Relaxed structures: Fm-3m LiF(100) on Fddd Ag2SO4(011)

6 cells of LiF(100) on 1 of Ag2SO4(011), with [011] along [100]; the film is strained by +2.9% and −3.8% in the plane and +0.4% along its normal. The learned potential PET-MAD placed the film on the substrate, for up to three pairs of terminations. DFT then relaxed up to 6 Å on each side of the interface, with the rest of the substrate held and the rest of the film rigid, and the same atoms of each slab alone.

The interface (20 Ag, 54 F, 54 Li, 40 O and 10 S atoms), relaxed in r2SCAN+rVV10:
178
Lattice="5.7743 0 0 0 8.098 0 0 0 50.4" pbc="T T F"
O 3.51 0.457 6.983
O 3.679 4.506 6.981
Ag 5.655 5.317 7.347
Ag 1.54 1.268 7.352
O 5.27 1.856 7.924
O 1.922 5.903 7.931
S 4.416 0.644 8.126
S 2.78 4.694 8.129
O 1.896 3.509 8.285
O 5.301 7.558 8.277
O 3.641 0.815 9.397
O 3.562 4.867 9.396
Ag 5.603 3.493 9.652
Ag 1.594 7.54 9.652
Ag 2.846 2.67 10.649
Ag 4.365 6.719 10.648
O 0.85 1.332 10.943
O 0.593 5.382 10.944
O 4.93 2.666 12.02
O 2.288 6.715 12.02
S 0 1.453 12.157
S 1.444 5.502 12.157
O 4.93 0.24 12.295
O 2.288 4.29 12.295
O 0.844 1.578 13.372
O 0.6 5.627 13.372
Ag 2.887 0.299 13.591
Ag 4.331 4.348 13.591
Ag 1.444 3.473 14.679
Ag 0 7.522 14.679
O 3.487 2.194 14.899
O 3.731 6.243 14.899
O 5.175 3.531 15.975
O 2.043 7.58 15.975
S 4.331 2.318 16.113
S 2.887 6.367 16.113
O 5.175 1.106 16.251
O 2.043 5.155 16.251
O 3.487 2.443 17.327
O 3.731 6.492 17.327
Ag 1.444 1.164 17.547
Ag 0 5.213 17.547
Ag 4.331 0.289 18.634
Ag 2.887 4.338 18.634
O 0.844 3.059 18.854
O 0.6 7.108 18.854
O 2.288 0.347 19.93
O 4.93 4.396 19.93
S 0 3.184 20.068
S 1.444 7.233 20.068
O 4.93 1.971 20.206
O 2.288 6.02 20.206
O 0.849 3.307 21.285
O 0.602 7.362 21.287
Ag 2.866 2.019 21.498
Ag 4.328 6.165 21.466
Ag 1.717 5.2 22.566
Ag 0.017 1.193 22.656
O 3.653 3.824 22.814
O 3.697 8.073 22.818
O 5.366 5.314 23.649
O 2.024 1.274 24.006
S 4.516 4.138 23.987
S 2.884 0.065 24.07
O 2.027 6.948 24.169
O 5.367 2.955 24.291
Ag 1.647 3.484 25.008
Ag 5.77 7.329 24.972
O 3.67 4.479 25.149
O 3.774 0.152 25.245
Li 3.753 5.075 27.205
F 5.214 6.452 27.294
Li 3.675 7.83 27.289
F 2.246 3.721 27.385
F 5.218 3.731 27.443
F 2.264 6.441 27.393
F 5.209 1.034 27.465
F 2.253 1.072 27.467
Li 3.772 2.369 27.451
Li 0.842 5.106 27.52
Li 0.808 2.36 27.574
Li 0.887 7.818 27.576
Li 2.308 1.045 29.442
Li 5.156 1.032 29.441
F 3.732 2.399 29.428
Li 2.305 3.752 29.428
Li 5.16 3.756 29.421
F 0.845 5.103 29.426
F 3.736 5.094 29.399
Li 2.325 6.435 29.397
Li 5.143 6.443 29.413
F 3.734 7.787 29.415
F 0.847 2.398 29.468
F 0.843 7.781 29.452
F 2.294 1.044 31.426
F 5.171 1.043 31.426
Li 0.843 2.397 31.427
Li 3.734 2.398 31.43
F 2.293 3.749 31.421
F 5.173 3.749 31.423
Li 0.845 5.099 31.419
Li 3.732 5.096 31.422
F 2.294 6.442 31.42
F 5.172 6.442 31.419
Li 0.847 7.788 31.424
Li 3.73 7.789 31.425
Li 2.289 1.046 33.416
Li 5.176 1.046 33.416
F 0.845 2.396 33.416
F 3.732 2.396 33.416
Li 2.289 3.746 33.416
Li 5.176 3.746 33.416
F 0.845 5.095 33.416
F 3.732 5.095 33.416
Li 2.289 6.445 33.416
Li 5.176 6.445 33.416
F 0.845 7.795 33.416
F 3.732 7.795 33.416
F 2.289 1.046 35.407
F 5.176 1.046 35.407
Li 0.845 2.396 35.407
Li 3.732 2.396 35.407
F 2.289 3.746 35.407
F 5.176 3.746 35.407
Li 0.845 5.095 35.407
Li 3.732 5.095 35.407
F 2.289 6.445 35.407
F 5.176 6.445 35.407
Li 0.845 7.795 35.407
Li 3.732 7.795 35.407
Li 2.289 1.046 37.397
Li 5.176 1.046 37.397
F 0.845 2.396 37.397
F 3.732 2.396 37.397
Li 2.289 3.746 37.397
Li 5.176 3.746 37.397
F 0.845 5.095 37.397
F 3.732 5.095 37.397
Li 2.289 6.445 37.397
Li 5.176 6.445 37.397
F 0.845 7.795 37.397
F 3.732 7.795 37.397
F 2.289 1.046 39.387
F 5.176 1.046 39.387
Li 0.845 2.396 39.387
Li 3.732 2.396 39.387
F 2.289 3.746 39.387
F 5.176 3.746 39.387
Li 0.845 5.095 39.387
Li 3.732 5.095 39.387
F 2.289 6.445 39.387
F 5.176 6.445 39.387
Li 0.845 7.795 39.387
Li 3.732 7.795 39.387
Li 2.292 1.048 41.388
Li 5.18 1.048 41.388
F 0.847 2.396 41.379
F 3.735 2.396 41.379
Li 2.292 3.747 41.388
Li 5.18 3.747 41.388
F 0.847 5.095 41.379
F 3.735 5.095 41.379
Li 2.292 6.447 41.388
Li 5.18 6.447 41.388
F 0.847 7.794 41.379
F 3.735 7.794 41.379
Li 0.846 2.393 43.325
Li 3.733 2.393 43.325
Li 0.846 5.093 43.325
Li 3.733 5.093 43.325
Li 0.846 7.792 43.325
Li 3.733 7.792 43.325
F 2.293 1.046 43.407
F 5.18 1.046 43.407
F 2.293 3.746 43.407
F 5.18 3.746 43.407
F 2.293 6.445 43.407
F 5.18 6.445 43.407

The strained slab of Fm-3m LiF(100) alone (54 F and 54 Li atoms), relaxed in r2SCAN+rVV10:
108
Lattice="5.7743 0 0 0 8.098 0 0 0 30.24" pbc="T T F"
F 2.285 1.05 7.134
F 5.172 1.051 7.133
F 2.285 3.75 7.133
F 5.172 3.75 7.133
F 2.285 6.449 7.133
F 5.172 6.449 7.133
Li 0.839 2.4 7.193
Li 3.727 2.4 7.192
Li 0.841 5.099 7.193
Li 3.727 5.098 7.192
Li 0.839 7.798 7.192
Li 3.728 7.798 7.192
Li 2.283 1.05 9.132
Li 5.17 1.051 9.137
F 0.841 2.401 9.147
F 3.728 2.401 9.148
Li 2.284 3.75 9.137
Li 5.171 3.75 9.136
F 0.842 5.1 9.147
F 3.729 5.1 9.148
Li 2.284 6.449 9.136
Li 5.17 6.449 9.136
F 0.841 7.799 9.147
F 3.728 7.799 9.148
F 2.284 1.052 11.138
F 5.171 1.052 11.138
Li 0.839 2.401 11.138
Li 3.725 2.401 11.137
F 2.284 3.751 11.138
F 5.171 3.751 11.138
Li 0.838 5.101 11.138
Li 3.727 5.101 11.138
F 2.284 6.45 11.138
F 5.171 6.45 11.138
Li 0.839 7.801 11.138
Li 3.725 7.801 11.137
Li 2.283 1.053 13.131
Li 5.17 1.053 13.131
F 0.84 2.402 13.131
F 3.727 2.402 13.131
Li 2.283 3.752 13.131
Li 5.17 3.752 13.131
F 0.84 5.102 13.131
F 3.727 5.102 13.131
Li 2.283 6.451 13.131
Li 5.17 6.451 13.131
F 0.84 7.801 13.131
F 3.727 7.801 13.131
F 2.283 1.053 15.121
F 5.17 1.053 15.121
Li 0.84 2.402 15.121
Li 3.727 2.402 15.121
F 2.283 3.752 15.121
F 5.17 3.752 15.121
Li 0.84 5.102 15.121
Li 3.727 5.102 15.121
F 2.283 6.451 15.121
F 5.17 6.451 15.121
Li 0.84 7.801 15.121
Li 3.727 7.801 15.121
Li 2.283 1.053 17.111
Li 5.17 1.053 17.111
F 0.84 2.402 17.111
F 3.727 2.402 17.111
Li 2.283 3.752 17.111
Li 5.17 3.752 17.111
F 0.84 5.102 17.111
F 3.727 5.102 17.111
Li 2.283 6.451 17.111
Li 5.17 6.451 17.111
F 0.84 7.801 17.111
F 3.727 7.801 17.111
F 2.283 1.053 19.102
F 5.17 1.053 19.102
Li 0.84 2.402 19.102
Li 3.727 2.402 19.102
F 2.283 3.752 19.102
F 5.17 3.752 19.102
Li 0.84 5.102 19.102
Li 3.727 5.102 19.102
F 2.283 6.451 19.102
F 5.17 6.451 19.102
Li 0.84 7.801 19.102
Li 3.727 7.801 19.102
Li 2.287 1.054 21.102
Li 5.174 1.054 21.102
F 0.842 2.402 21.094
F 3.729 2.402 21.094
Li 2.287 3.753 21.102
Li 5.174 3.753 21.102
F 0.842 5.101 21.094
F 3.729 5.101 21.094
Li 2.287 6.453 21.102
Li 5.174 6.453 21.102
F 0.842 7.801 21.094
F 3.729 7.801 21.094
Li 0.841 2.4 23.039
Li 3.728 2.4 23.039
Li 0.841 5.099 23.039
Li 3.728 5.099 23.039
Li 0.841 7.798 23.039
Li 3.728 7.798 23.039
F 2.287 1.053 23.122
F 5.175 1.053 23.122
F 2.287 3.752 23.122
F 5.175 3.752 23.122
F 2.287 6.451 23.122
F 5.175 6.451 23.122
